Relaxed crystal structures

Ba2Fe6O11 (R3), relaxed in r2SCAN+U:
{"group": "R3", "cell": {"a": 5.23, "c": 34.457}, "sites": [["Ba", "3a", 0, 0, 0.4333], ["Ba", "3a", 0, 0, 0.5659], ["Fe", "3a", 0, 0, 0.3295], ["Fe", "3a", 0, 0, 0.6697], ["Fe", "3a", 0, 0, 0.0448], ["Fe", "3a", 0, 0, 0.9544], ["Fe", "3a", 0, 0, 0.1522], ["Fe", "3a", 0, 0, 0.847], ["O", "3a", 0, 0, 0.0985], ["O", "3a", 0, 0, 0.9007], ["O", "9b", 0.3454, -0.0094, 0.0321], ["O", "9b", 0.6546, 0.0093, 0.9671], ["O", "9b", 0.6536, 0.6667, 0.1662]]}
